Relaxed structures: P63/mmc Cd(0001) on P63/mmc Co(0001)

3 cells of Cd(0001) on 4 of Co(0001), with [01-10] along [11-20]; the film is strained by −4.5% and −4.5% in the plane and +8.0% along its normal. The learned potential PET-MAD placed the film on the substrate, for up to three pairs of terminations. DFT then relaxed up to 6 Å on each side of the interface, with the rest of the substrate held and the rest of the film rigid, and the same atoms of each slab alone.

The interface (Cd15Co24), relaxed in r2SCAN+rVV10:
39
Lattice="4.9325 0 0 -2.4663 4.2717 0 0 0 38.4" pbc="T T F"
Co 0 1.424 6.979
Co 2.466 1.424 6.979
Co -1.233 3.56 6.979
Co 1.233 3.56 6.979
Co 1.233 0.712 8.98
Co 3.699 0.712 8.98
Co 0 2.848 8.98
Co 2.466 2.848 8.98
Co 0 1.424 10.982
Co 2.466 1.424 10.982
Co -1.233 3.56 10.982
Co 1.233 3.56 10.982
Co 1.243 0.71 12.943
Co 3.71 0.711 12.943
Co 0.01 2.847 12.942
Co 2.475 2.846 12.94
Co -0.001 1.445 14.998
Co 2.465 1.444 15.004
Co -1.243 3.571 15.002
Co 1.232 3.578 15.005
Co 1.238 0.721 16.916
Co 3.713 0.735 16.927
Co 0.002 2.88 16.929
Co 2.461 2.857 16.958
Cd 2.53 0.089 19.281
Cd 0.052 1.52 19.281
Cd 2.523 2.938 19.893
Cd 1.201 0.639 22.038
Cd 3.67 2.047 22.765
Cd 1.187 3.481 22.773
Cd 2.839 0.625 25.621
Cd 0.373 2.049 25.621
Cd 2.839 3.473 25.621
Cd 1.196 0.62 28.612
Cd 3.662 2.044 28.612
Cd 1.196 3.468 28.612
Cd 2.84 0.624 31.605
Cd 0.374 2.048 31.605
Cd 2.84 3.472 31.605

The strained slab of P63/mmc Cd(0001) alone (Cd15), relaxed in r2SCAN+rVV10:
15
Lattice="4.9325 0 0 -2.4663 4.2717 0 0 0 25.6" pbc="T T F"
Cd 2.891 0.766 6.795
Cd 0.429 2.186 6.881
Cd -2.037 3.613 6.895
Cd -1.211 2.173 9.847
Cd 1.255 3.598 9.777
Cd 1.255 0.75 9.973
Cd 2.895 0.724 12.847
Cd 0.429 2.148 12.847
Cd -2.038 3.571 12.847
Cd 1.252 0.718 15.838
Cd -1.214 2.142 15.838
Cd 1.252 3.566 15.838
Cd 2.896 0.722 18.831
Cd 0.43 2.146 18.831
Cd -2.036 3.57 18.831
